Relaxed point defects in HgI2 (Ibam)

Each is one defect in a periodic cell, named by the atoms that it adds and removes. Nearby atoms may have rearranged, and its site needn't be the most stable one. Unless it was free, the lattice is the bulk crystal's, which may come from another functional.

Na in place of one Hg atom (Hg15I32Na, charge -1), relaxed in r2SCAN+rVV10:
48
Lattice="9.4269 0 -7.3367 -9.4269 0 -7.3367 0 13.8005 0" pbc="T T T"
Na 0.002 0.019 -12.847
Hg -2.352 6.9 -12.84
I 3.338 1.71 -10.992
I 1.062 5.145 -11.01
I -3.692 5.162 -11.015
I 3.694 8.638 -11.014
I -1.064 8.657 -11.007
I -3.344 12.084 -10.996
I 1.33 11.89 -10.855
I -1.346 1.91 -10.835
Hg -0.023 13.782 -9.336
Hg -4.709 0.029 -9.184
Hg -7.065 6.895 -9.158
Hg -2.358 6.893 -9.176
Hg 2.362 6.907 -9.177
Hg 7.068 6.905 -9.159
Hg 4.718 13.77 -9.184
I -8.091 1.92 -7.518
I 8.088 11.897 -7.507
I 6.078 1.724 -7.374
I -6.08 12.081 -7.37
I 1.311 1.721 -7.347
I -3.454 1.767 -7.298
I -1.051 5.135 -7.341
I 3.65 5.136 -7.337
I 8.373 5.145 -7.328
I -5.72 5.17 -7.324
I 5.725 8.631 -7.326
I -8.372 8.656 -7.329
I -3.647 8.667 -7.336
I 1.051 8.663 -7.342
I 3.453 12.03 -7.305
I -1.311 12.071 -7.331
Hg 0.016 0.006 -5.504
Hg 4.734 0.005 -5.514
Hg -7.071 6.902 -5.503
Hg -2.338 6.898 -5.503
Hg 2.342 6.903 -5.502
Hg -4.748 13.799 -5.511
I -1.311 1.729 -3.676
I 3.447 1.775 -3.723
I -3.648 5.135 -3.665
I 1.067 5.132 -3.662
I -1.066 8.668 -3.663
I 3.65 8.665 -3.665
I -3.446 12.033 -3.724
I 1.307 12.071 -3.669
Hg -0.007 0.006 -1.678

Na in place of one Hg atom (Hg15I32Na, atomic moments summing to 0.7 μB), relaxed in r2SCAN+rVV10:
48
Lattice="9.4269 0 -7.3367 -9.4269 0 -7.3367 0 13.8005 0" pbc="T T T"
Hg -2.341 6.906 -12.834
Hg 2.341 6.888 -12.837
Na 0.085 13.785 -12.848
I 3.304 1.668 -10.991
I 1.059 5.129 -11.002
I -3.681 5.161 -11.01
I 3.701 8.622 -11.019
I -1.051 8.665 -11.005
I -3.329 12.11 -10.99
I -1.302 1.884 -10.853
I 1.315 11.85 -10.811
Hg -0.037 13.758 -9.3
Hg -4.714 0.037 -9.176
Hg -7.068 6.894 -9.168
Hg -2.347 6.895 -9.179
Hg 2.358 6.902 -9.179
Hg 7.072 6.905 -9.166
Hg 4.72 13.754 -9.173
I -8.105 1.944 -7.535
I 8.119 11.883 -7.511
I 6.066 1.732 -7.393
I -6.083 12.076 -7.382
I 1.301 1.72 -7.348
I -3.463 1.777 -7.294
I -1.051 5.133 -7.343
I 3.645 5.137 -7.332
I -5.728 5.164 -7.328
I 8.367 5.15 -7.325
I 5.741 8.641 -7.326
I -8.361 8.651 -7.329
I -3.647 8.654 -7.333
I 1.062 8.665 -7.342
I 3.467 12.016 -7.287
I -1.318 12.056 -7.313
Hg 0.019 0.006 -5.51
Hg 4.749 0.012 -5.524
Hg -2.326 6.892 -5.493
Hg 2.334 6.904 -5.493
Hg -4.758 13.795 -5.523
I -1.322 1.709 -3.677
I 3.461 1.781 -3.727
I -3.646 5.126 -3.664
I 1.063 5.124 -3.661
I -1.056 8.672 -3.663
I 3.65 8.672 -3.664
I -3.459 12.024 -3.727
I 1.32 12.099 -3.669
Hg -0.01 0.015 -1.679
